Relaxed structures from a DFT study of Zn on Al's site at the 1/2⟨110⟩ edge dislocation in Al (Fm-3m)

They can include metastable forms and reference structures, such as a clean host or a free molecule. Learned potentials proposed many of the starting structures, and made any amorphous part.

The defect in the dipole's cell (Al743Zn), relaxed in PBEsol with the first 502 atoms held:
744
Lattice="44.2214 0 0 0.0733 27.8419 2.4589 0 0 9.8355" pbc="T T T"
Al 5.705 1.381 0.748
Al 17.616 1.38 0.744
Al 8.663 1.494 0.717
Al 11.652 1.538 0.703
Al 14.649 1.497 0.713
Al 29.39 0.795 0.841
Al 26.454 0.918 0.82
Al 23.516 1.069 0.798
Al 44.054 1.094 0.795
Al 2.763 1.239 0.775
Al 20.571 1.227 0.774
Al 29.549 7.71 0.784
Al 32.38 7.662 0.786
Al 35.214 7.672 0.785
Al 38.047 7.735 0.78
Al 26.724 7.805 0.781
Al 40.875 7.838 0.775
Al 23.913 7.932 0.781
Al 43.688 7.966 0.775
Al 2.254 8.104 0.787
Al 21.132 8.079 0.795
Al 18.395 8.247 0.841
Al 4.997 8.258 0.827
Al 7.69 8.405 0.917
Al 15.707 8.394 0.939
Al 10.361 8.413 1.019
Al 13.035 8.398 1.031
Al 7.086 3.719 1.524
Al 16.238 3.718 1.517
Al 10.112 3.793 1.476
Al 13.195 3.79 1.47
Al 33.798 3.027 1.644
Al 27.994 3.139 1.628
Al 30.898 3.052 1.641
Al 36.697 3.073 1.636
Al 39.597 3.172 1.621
Al 25.085 3.265 1.61
Al 42.499 3.298 1.605
Al 1.188 3.435 1.587
Al 22.164 3.411 1.589
Al 4.118 3.578 1.564
Al 19.221 3.568 1.561
Al 28.193 10.083 1.593
Al 25.406 10.202 1.598
Al 0.751 10.38 1.605
Al 22.637 10.352 1.61
Al 3.505 10.539 1.625
Al 19.889 10.521 1.634
Al 22.864 17.443 1.628
Al 20.097 17.596 1.641
Al 6.101 17.719 1.649
Al 17.312 17.719 1.646
Al 8.904 17.8 1.65
Al 11.71 17.828 1.65
Al 14.514 17.8 1.649
Al 6.241 10.697 1.658
Al 17.155 10.689 1.668
Al 8.977 10.79 1.696
Al 11.7 10.8 1.716
Al 14.421 10.78 1.704
Al 11.655 6.036 2.095
Al 8.524 6.027 2.199
Al 14.783 6.018 2.173
Al 5.454 5.922 2.335
Al 17.883 5.912 2.322
Al 32.364 5.342 2.441
Al 29.497 5.393 2.436
Al 35.23 5.352 2.439
Al 38.097 5.42 2.431
Al 26.625 5.492 2.425
Al 40.967 5.527 2.42
Al 23.745 5.62 2.411
Al 43.842 5.652 2.407
Al 2.512 5.784 2.388
Al 20.845 5.761 2.386
Al 26.855 12.482 2.41
Al 24.095 12.63 2.425
Al 2.047 12.819 2.445
Al 21.346 12.799 2.448
Al 24.37 19.717 2.442
Al 1.468 26.739 2.443
Al 22.008 26.727 2.445
Al 4.394 26.88 2.424
Al 19.069 26.879 2.423
Al 7.321 27.003 2.404
Al 16.133 27.007 2.401
Al 4.802 12.976 2.467
Al 18.598 12.964 2.473
Al 7.563 13.094 2.491
Al 10.326 13.146 2.512
Al 13.083 13.143 2.515
Al 15.841 13.085 2.497
Al 21.592 19.866 2.459
Al 4.633 19.992 2.464
Al 18.784 19.995 2.46
Al 7.463 20.091 2.46
Al 10.297 20.148 2.455
Al 13.13 20.15 2.454
Al 15.961 20.096 2.456
Al 24.955 26.569 2.469
Al 22.045 1.147 3.245
Al 1.297 1.166 3.244
Al 4.233 1.311 3.221
Al 19.095 1.305 3.219
Al 7.181 1.444 3.191
Al 16.135 1.446 3.186
Al 10.153 1.526 3.166
Al 13.155 1.528 3.164
Al 30.964 7.679 3.245
Al 33.797 7.66 3.245
Al 36.631 7.697 3.241
Al 28.135 7.753 3.241
Al 39.463 7.782 3.236
Al 25.316 7.866 3.239
Al 42.284 7.9 3.233
Al 0.865 8.034 3.237
Al 22.517 8.003 3.244
Al 25.527 14.91 3.235
Al 27.922 0.852 3.29
Al 24.986 0.992 3.268
Al 3.632 8.179 3.261
Al 19.757 8.16 3.271
Al 6.349 8.34 3.325
Al 17.047 8.333 3.343
Al 22.78 15.08 3.26
Al 20.027 15.244 3.281
Al 3.373 15.255 3.282
Al 6.145 15.385 3.292
Al 17.263 15.379 3.293
Al 8.927 15.467 3.3
Al 11.709 15.494 3.305
Al 14.488 15.464 3.302
Al 23.22 22.108 3.301
Al 20.329 22.245 3.282
Al 5.983 22.359 3.272
Al 8.851 22.444 3.263
Al 14.583 22.448 3.261
Al 17.453 22.364 3.269
Al 11.717 22.477 3.258
Al 9.027 8.428 3.433
Al 11.697 8.394 3.499
Al 14.37 8.41 3.452
Al 11.652 3.796 3.923
Al 2.65 3.506 4.036
Al 20.697 3.488 4.035
Al 17.735 3.647 4
Al 5.596 3.651 4.005
Al 8.59 3.769 3.958
Al 14.726 3.768 3.95
Al 32.348 3.03 4.102
Al 35.247 3.042 4.1
Al 29.447 3.089 4.094
Al 38.147 3.118 4.088
Al 26.541 3.199 4.078
Al 41.047 3.233 4.072
Al 23.627 3.337 4.059
Al 43.952 3.366 4.055
Al 29.592 10.04 4.051
Al 26.798 10.138 4.054
Al 24.019 10.274 4.062
Al 43.587 10.305 4.057
Al 21.261 10.434 4.079
Al 2.13 10.458 4.072
Al 4.874 10.62 4.099
Al 18.521 10.609 4.109
Al 15.787 10.747 4.146
Al 7.609 10.757 4.136
Al 24.239 17.359 4.075
Al 21.483 17.522 4.095
Al 4.702 17.663 4.107
Al 18.706 17.662 4.103
Al 7.502 17.765 4.108
Al 10.307 17.821 4.109
Al 13.113 17.821 4.108
Al 15.914 17.766 4.107
Al 24.828 24.307 4.126
Al 21.895 24.46 4.102
Al 4.472 24.598 4.084
Al 18.979 24.6 4.082
Al 7.372 24.71 4.068
Al 16.072 24.715 4.065
Al 10.271 24.779 4.057
Al 13.17 24.782 4.056
Al 10.341 10.801 4.169
Al 13.059 10.794 4.173
Al 10.096 6.039 4.586
Al 13.213 6.032 4.57
Al 6.968 5.985 4.738
Al 16.353 5.978 4.715
Al 19.376 5.836 4.822
Al 3.973 5.853 4.828
Al 11.724 27.094 4.846
Al 33.797 5.339 4.899
Al 28.062 5.438 4.89
Al 30.931 5.361 4.898
Al 36.663 5.38 4.894
Al 39.532 5.47 4.885
Al 25.187 5.554 4.878
Al 42.403 5.588 4.873
Al 1.063 5.718 4.858
Al 22.299 5.689 4.859
Al 25.473 12.552 4.875
Al 22.72 12.714 4.894
Al 3.424 12.899 4.914
Al 19.973 12.884 4.919
Al 6.181 13.042 4.938
Al 17.221 13.032 4.944
Al 22.986 19.793 4.912
Al 20.191 19.933 4.919
Al 6.047 20.046 4.921
Al 17.374 20.05 4.917
Al 8.88 20.126 4.916
Al 14.546 20.129 4.914
Al 11.713 20.156 4.913
Al 26.432 26.49 4.943
Al 23.481 26.648 4.915
Al 2.931 26.811 4.892
Al 20.538 26.804 4.893
Al 5.857 26.946 4.872
Al 17.601 26.947 4.871
Al 8.787 27.05 4.854
Al 14.664 27.054 4.852
Al 8.945 13.128 4.961
Al 14.462 13.121 4.967
Al 11.705 13.151 4.976
Al 8.663 1.494 5.635
Al 11.652 1.538 5.621
Al 14.649 1.497 5.631
Al 26.454 0.919 5.738
Al 23.516 1.069 5.716
Al 44.054 1.094 5.713
Al 2.763 1.239 5.692
Al 20.571 1.227 5.692
Al 5.705 1.381 5.666
Al 17.616 1.38 5.662
Al 29.549 7.71 5.702
Al 32.38 7.662 5.704
Al 35.214 7.672 5.702
Al 38.047 7.735 5.698
Al 26.724 7.805 5.698
Al 40.875 7.838 5.693
Al 23.913 7.932 5.698
Al 43.688 7.966 5.693
Al 2.254 8.104 5.704
Al 21.132 8.079 5.712
Al 4.997 8.258 5.745
Al 24.154 14.994 5.707
Al 21.405 15.164 5.73
Al 4.758 15.325 5.746
Al 18.647 15.317 5.747
Al 21.772 22.178 5.749
Al 4.548 22.304 5.736
Al 18.89 22.308 5.734
Al 7.418 22.407 5.726
Al 16.018 22.412 5.723
Al 10.284 22.468 5.719
Al 13.15 22.47 5.718
Al 29.39 0.795 5.759
Al 18.395 8.247 5.759
Al 7.69 8.405 5.835
Al 7.536 15.433 5.756
Al 15.876 15.428 5.757
Al 10.318 15.488 5.762
Al 13.099 15.486 5.763
Al 24.678 22.036 5.776
Al 10.361 8.413 5.937
Al 13.035 8.397 5.948
Al 15.707 8.394 5.856
Al 7.086 3.719 6.442
Al 16.238 3.718 6.435
Al 10.112 3.792 6.393
Al 13.195 3.789 6.388
Al 27.994 3.139 6.546
Al 39.597 3.172 6.539
Al 25.085 3.265 6.528
Al 42.499 3.298 6.522
Al 1.188 3.435 6.505
Al 22.164 3.411 6.507
Al 4.118 3.578 6.481
Al 19.221 3.568 6.479
Al 28.193 10.083 6.511
Al 25.406 10.202 6.516
Al 0.751 10.38 6.522
Al 22.637 10.352 6.528
Al 3.505 10.539 6.543
Al 22.864 17.443 6.545
Al 20.435 24.532 6.55
Al 5.922 24.658 6.534
Al 17.525 24.662 6.532
Al 8.822 24.752 6.52
Al 11.72 24.79 6.514
Al 14.621 24.756 6.518
Al 33.798 3.027 6.561
Al 30.898 3.052 6.558
Al 36.697 3.073 6.554
Al 19.889 10.521 6.552
Al 6.241 10.697 6.576
Al 17.155 10.689 6.586
Al 8.977 10.79 6.614
Al 11.7 10.8 6.634
Al 14.421 10.78 6.622
Al 20.097 17.596 6.559
Al 6.101 17.719 6.567
Al 17.312 17.719 6.564
Al 8.904 17.8 6.567
Al 11.71 17.828 6.567
Al 14.514 17.8 6.566
Al 23.359 24.385 6.572
Al 3.02 24.534 6.551
Al 11.655 6.036 7.013
Al 8.525 6.027 7.116
Al 14.782 6.018 7.09
Al 17.883 5.912 7.24
Al 38.097 5.42 7.349
Al 26.625 5.492 7.343
Al 40.967 5.527 7.338
Al 23.745 5.62 7.328
Al 43.842 5.652 7.325
Al 2.512 5.784 7.306
Al 20.845 5.761 7.304
Al 5.454 5.922 7.253
Al 26.855 12.481 7.327
Al 24.095 12.63 7.343
Al 4.394 26.88 7.342
Al 19.069 26.879 7.341
Al 7.321 27.003 7.321
Al 16.133 27.007 7.319
Al 10.255 27.081 7.307
Al 13.195 27.084 7.307
Al 32.364 5.342 7.358
Al 29.497 5.393 7.354
Al 35.23 5.352 7.356
Al 2.047 12.819 7.362
Al 21.346 12.799 7.365
Al 4.802 12.976 7.385
Al 18.598 12.964 7.391
Al 7.563 13.094 7.408
Al 10.326 13.146 7.43
Al 13.083 13.143 7.433
Al 15.841 13.085 7.415
Al 24.37 19.717 7.36
Al 21.592 19.866 7.376
Al 4.633 19.992 7.382
Al 18.784 19.995 7.377
Al 7.463 20.091 7.377
Al 10.297 20.148 7.373
Al 13.13 20.15 7.372
Al 15.961 20.096 7.374
Al 24.955 26.569 7.387
Al 1.468 26.739 7.361
Al 22.008 26.727 7.363
Al 4.233 1.311 8.139
Al 19.095 1.305 8.136
Al 7.181 1.444 8.108
Al 16.135 1.446 8.104
Al 10.153 1.526 8.083
Al 13.154 1.528 8.081
Al 27.922 0.852 8.207
Al 24.986 0.992 8.185
Al 22.045 1.147 8.163
Al 1.297 1.166 8.161
Al 30.964 7.68 8.162
Al 33.797 7.66 8.162
Al 36.631 7.697 8.159
Al 28.135 7.753 8.158
Al 39.463 7.782 8.153
Al 25.316 7.866 8.156
Al 42.284 7.9 8.15
Al 0.865 8.034 8.155
Al 22.518 8.003 8.161
Al 3.632 8.179 8.178
Al 19.757 8.159 8.188
Al 6.349 8.34 8.242
Al 25.527 14.91 8.153
Al 22.78 15.08 8.178
Al 20.027 15.244 8.198
Al 3.373 15.255 8.199
Al 6.145 15.385 8.21
Al 17.263 15.379 8.211
Al 8.927 15.467 8.218
Al 11.709 15.494 8.223
Al 14.488 15.464 8.22
Al 23.22 22.108 8.219
Al 20.329 22.245 8.2
Al 5.983 22.359 8.19
Al 8.851 22.444 8.18
Al 14.583 22.448 8.178
Al 17.453 22.364 8.187
Al 11.717 22.477 8.176
Al 17.047 8.334 8.26
Al 9.026 8.428 8.35
Al 11.697 8.394 8.416
Al 14.37 8.41 8.369
Al 11.652 3.796 8.841
Al 17.735 3.647 8.917
Al 5.597 3.651 8.922
Al 8.59 3.769 8.875
Al 14.726 3.768 8.867
Al 32.348 3.03 9.02
Al 35.247 3.042 9.017
Al 29.447 3.089 9.011
Al 38.147 3.118 9.005
Al 26.541 3.199 8.996
Al 41.047 3.233 8.989
Al 23.627 3.337 8.976
Al 43.952 3.366 8.972
Al 2.649 3.506 8.953
Al 20.697 3.488 8.953
Al 29.592 10.04 8.968
Al 26.798 10.138 8.971
Al 24.019 10.274 8.979
Al 43.587 10.305 8.975
Al 21.261 10.434 8.996
Al 2.13 10.458 8.99
Al 4.874 10.62 9.017
Al 18.522 10.609 9.026
Al 24.239 17.359 8.993
Al 21.483 17.522 9.012
Al 4.702 17.663 9.024
Al 18.706 17.662 9.021
Al 7.502 17.765 9.025
Al 10.307 17.821 9.026
Al 13.113 17.821 9.025
Al 15.914 17.766 9.024
Al 24.828 24.307 9.044
Al 21.895 24.46 9.019
Al 4.472 24.598 9.001
Al 18.979 24.6 8.999
Al 7.372 24.71 8.985
Al 16.072 24.715 8.983
Al 10.271 24.779 8.975
Al 13.17 24.782 8.974
Al 15.787 10.747 9.063
Al 7.609 10.757 9.053
Al 10.341 10.801 9.086
Al 13.059 10.794 9.09
Al 10.095 6.039 9.503
Al 13.213 6.032 9.488
Al 16.352 5.978 9.631
Al 19.376 5.836 9.739
Al 3.973 5.853 9.745
Al 6.968 5.985 9.654
Al 33.797 5.339 9.816
Al 28.062 5.438 9.807
Al 30.931 5.361 9.815
Al 36.663 5.38 9.811
Al 39.532 5.47 9.802
Al 25.187 5.554 9.795
Al 42.403 5.588 9.79
Al 1.063 5.718 9.775
Al 22.299 5.689 9.777
Al 25.473 12.552 9.792
Al 22.72 12.714 9.812
Al 3.424 12.899 9.832
Al 19.973 12.884 9.837
Al 22.986 19.793 9.829
Al 20.191 19.933 9.836
Al 6.047 20.046 9.838
Al 17.374 20.05 9.834
Al 8.88 20.126 9.833
Al 14.546 20.129 9.831
Al 11.713 20.156 9.83
Al 23.481 26.648 9.833
Al 2.931 26.811 9.81
Al 20.538 26.804 9.81
Al 5.857 26.946 9.79
Al 17.601 26.948 9.788
Al 8.787 27.05 9.771
Al 11.724 27.094 9.764
Al 14.664 27.054 9.77
Al 6.181 13.042 9.855
Al 17.221 13.032 9.861
Al 8.945 13.128 9.878
Al 14.462 13.122 9.884
Al 11.705 13.151 9.893
Al 26.432 26.49 9.86
Al 24.154 14.994 10.624
Al 21.405 15.164 10.648
Al 7.418 22.407 10.643
Al 16.018 22.412 10.64
Al 10.284 22.468 10.636
Al 13.15 22.47 10.635
Al 4.758 15.325 10.664
Al 18.647 15.317 10.664
Al 7.536 15.433 10.673
Al 15.876 15.428 10.674
Al 10.318 15.488 10.68
Al 13.099 15.486 10.681
Al 24.677 22.036 10.693
Al 21.772 22.178 10.667
Al 4.548 22.304 10.654
Al 18.89 22.308 10.651
Al 17.525 24.662 11.449
Al 8.822 24.751 11.437
Al 11.72 24.79 11.431
Al 14.621 24.756 11.435
Al 23.359 24.385 11.489
Al 3.02 24.534 11.468
Al 20.435 24.532 11.468
Al 5.922 24.658 11.452
Al 10.255 27.081 12.225
Al 13.195 27.084 12.224
Al 35.269 0.738 0.848
Al 38.201 0.825 0.832
Al 41.128 0.952 0.812
Al 32.332 0.724 0.85
Al 31.08 17.032 1.534
Al 33.797 17.013 1.53
Al 30.992 10.008 1.592
Al 33.796 9.987 1.591
Al 36.603 10.023 1.591
Al 39.406 10.11 1.592
Al 42.198 10.235 1.595
Al 36.52 17.021 1.56
Al 28.345 17.111 1.567
Al 39.254 17.137 1.592
Al 25.61 17.273 1.602
Al 41.99 17.303 1.622
Al 0.527 17.456 1.639
Al 3.305 17.599 1.646
Al 32.467 19.421 2.196
Al 35.142 19.396 2.213
Al 29.79 19.413 2.286
Al 32.404 12.326 2.396
Al 35.186 12.33 2.399
Al 29.627 12.377 2.4
Al 37.969 12.393 2.407
Al 40.746 12.51 2.415
Al 43.51 12.659 2.428
Al 37.799 19.405 2.358
Al 27.103 19.547 2.389
Al 40.489 19.583 2.426
Al 43.243 19.731 2.459
Al 1.815 19.866 2.466
Al 30.881 26.308 2.527
Al 33.887 26.27 2.531
Al 36.866 26.329 2.515
Al 27.911 26.417 2.499
Al 39.818 26.448 2.483
Al 42.76 26.595 2.461
Al 31.039 14.688 3.189
Al 33.796 14.664 3.186
Al 36.556 14.691 3.207
Al 28.28 14.769 3.21
Al 39.32 14.791 3.228
Al 42.075 14.94 3.249
Al 33.801 0.721 3.31
Al 30.861 0.751 3.306
Al 36.736 0.774 3.3
Al 39.665 0.886 3.281
Al 42.591 1.023 3.262
Al 0.61 15.1 3.267
Al 26.15 21.959 3.343
Al 41.554 21.98 3.319
Al 0.235 22.114 3.297
Al 3.112 22.243 3.283
Al 38.575 21.838 3.39
Al 29.194 21.824 3.46
Al 35.47 21.767 3.543
Al 32.333 21.779 3.593
Al 35.2 9.998 4.05
Al 32.438 17.019 3.986
Al 35.155 17.015 3.999
Al 29.711 17.059 4.008
Al 37.888 17.068 4.041
Al 26.977 17.185 4.044
Al 32.394 9.991 4.05
Al 38.006 10.06 4.051
Al 40.804 10.168 4.052
Al 40.62 17.221 4.069
Al 43.367 17.379 4.091
Al 1.915 17.529 4.102
Al 39.932 24.182 4.14
Al 42.876 24.328 4.117
Al 1.568 24.466 4.1
Al 30.813 24.038 4.211
Al 33.898 24.01 4.224
Al 27.795 24.149 4.161
Al 36.949 24.051 4.188
Al 31.121 19.406 4.693
Al 33.793 19.418 4.652
Al 36.458 19.383 4.747
Al 28.445 19.463 4.802
Al 31.015 12.345 4.856
Al 33.795 12.321 4.855
Al 28.24 12.423 4.863
Al 36.578 12.354 4.862
Al 39.358 12.445 4.87
Al 42.129 12.583 4.879
Al 0.668 12.739 4.894
Al 39.135 19.5 4.863
Al 25.742 19.634 4.88
Al 41.862 19.659 4.908
Al 0.416 19.799 4.923
Al 3.222 19.931 4.925
Al 41.292 26.523 4.929
Al 44.226 26.668 4.91
Al 32.381 26.278 4.99
Al 35.379 26.29 4.987
Al 29.393 26.355 4.974
Al 38.345 26.386 4.958
Al 32.417 14.668 5.643
Al 41.129 0.953 5.73
Al 29.659 14.72 5.658
Al 35.175 14.67 5.654
Al 37.939 14.733 5.678
Al 26.902 14.833 5.681
Al 40.698 14.864 5.698
Al 43.452 15.021 5.718
Al 1.99 15.179 5.734
Al 1.676 22.179 5.748
Al 32.33 0.725 5.769
Al 35.269 0.739 5.766
Al 38.202 0.825 5.75
Al 27.651 21.886 5.847
Al 40.089 21.916 5.799
Al 43.011 22.049 5.764
Al 37.039 21.79 5.933
Al 30.768 21.791 6.002
Al 33.898 21.772 6.054
Al 33.794 17.009 6.448
Al 30.992 10.009 6.509
Al 33.796 9.988 6.509
Al 36.603 10.023 6.509
Al 39.406 10.11 6.51
Al 42.198 10.235 6.513
Al 31.078 17.031 6.453
Al 36.52 17.029 6.477
Al 28.343 17.111 6.485
Al 39.251 17.145 6.516
Al 25.609 17.272 6.52
Al 41.989 17.303 6.542
Al 0.527 17.456 6.556
Al 3.306 17.599 6.564
Al 29.295 24.082 6.644
Al 38.45 24.115 6.619
Al 26.306 24.228 6.601
Al 41.411 24.259 6.586
Al 0.114 24.398 6.567
Al 32.352 24.019 6.686
Al 35.433 24.017 6.673
Al 32.457 19.42 7.121
Al 35.121 19.383 7.144
Al 29.786 19.413 7.205
Al 32.405 12.326 7.314
Al 35.186 12.331 7.317
Al 29.627 12.378 7.318
Al 37.968 12.393 7.325
Al 40.745 12.511 7.333
Al 43.51 12.66 7.346
Al 37.778 19.433 7.288
Al 27.101 19.546 7.308
Al 40.482 19.588 7.351
Al 43.241 19.731 7.377
Al 1.815 19.866 7.385
Al 30.882 26.307 7.444
Al 36.866 26.328 7.435
Al 27.911 26.418 7.417
Al 39.822 26.452 7.403
Al 42.761 26.596 7.378
Al 33.883 26.274 7.451
Al 31.04 14.689 8.108
Al 33.796 14.663 8.104
Al 36.556 14.693 8.124
Al 28.28 14.769 8.129
Al 39.319 14.791 8.146
Al 33.801 0.72 8.227
Al 30.861 0.751 8.224
Al 36.736 0.776 8.218
Al 39.664 0.884 8.199
Al 42.592 1.023 8.18
Al 42.074 14.942 8.167
Al 0.61 15.1 8.186
Al 41.559 21.985 8.237
Al 0.235 22.114 8.214
Al 3.113 22.242 8.201
Al 38.608 21.857 8.297
Al 26.15 21.96 8.261
Al 29.192 21.826 8.377
Al 35.473 21.749 8.47
Al 32.34 21.781 8.51
Al 32.445 17.025 8.906
Al 35.159 17.017 8.92
Al 29.714 17.06 8.925
Al 32.394 9.991 8.968
Al 35.2 9.998 8.968
Al 38.005 10.06 8.968
Al 40.804 10.169 8.97
Al 37.883 17.075 8.955
Al 26.978 17.186 8.962
Al 40.614 17.228 8.988
Al 43.365 17.381 9.008
Al 1.913 17.529 9.02
Al 42.876 24.329 9.035
Al 1.569 24.466 9.018
Al 30.813 24.038 9.126
Al 33.901 24.011 9.145
Al 36.949 24.038 9.104
Al 27.795 24.15 9.08
Al 39.937 24.188 9.064
Al 31.134 19.407 9.609
Al 33.827 19.43 9.574
Zn 36.459 19.35 9.669
Al 28.452 19.464 9.72
Al 31.015 12.345 9.774
Al 33.795 12.321 9.773
Al 28.24 12.423 9.781
Al 36.577 12.353 9.779
Al 39.358 12.445 9.787
Al 42.129 12.582 9.797
Al 0.668 12.739 9.812
Al 39.097 19.513 9.772
Al 25.744 19.635 9.798
Al 41.848 19.661 9.824
Al 0.411 19.799 9.841
Al 3.221 19.931 9.842
Al 41.293 26.524 9.85
Al 44.226 26.668 9.829
Al 32.382 26.278 9.908
Al 35.382 26.289 9.903
Al 29.394 26.354 9.891
Al 38.343 26.382 9.877
Al 29.66 14.721 10.576
Al 32.418 14.67 10.561
Al 35.175 14.669 10.569
Al 37.938 14.73 10.592
Al 26.903 14.834 10.599
Al 40.698 14.862 10.614
Al 43.452 15.02 10.635
Al 1.99 15.179 10.652
Al 40.078 21.911 10.722
Al 43.009 22.048 10.683
Al 1.675 22.178 10.666
Al 37.043 21.746 10.823
Al 27.65 21.885 10.765
Al 30.768 21.791 10.915
Al 33.885 21.782 10.976
Al 38.439 24.102 11.536
Al 26.306 24.227 11.519
Al 41.408 24.255 11.506
Al 0.113 24.397 11.485
Al 32.347 24.023 11.604
Al 35.444 24.012 11.583
Al 29.296 24.081 11.562
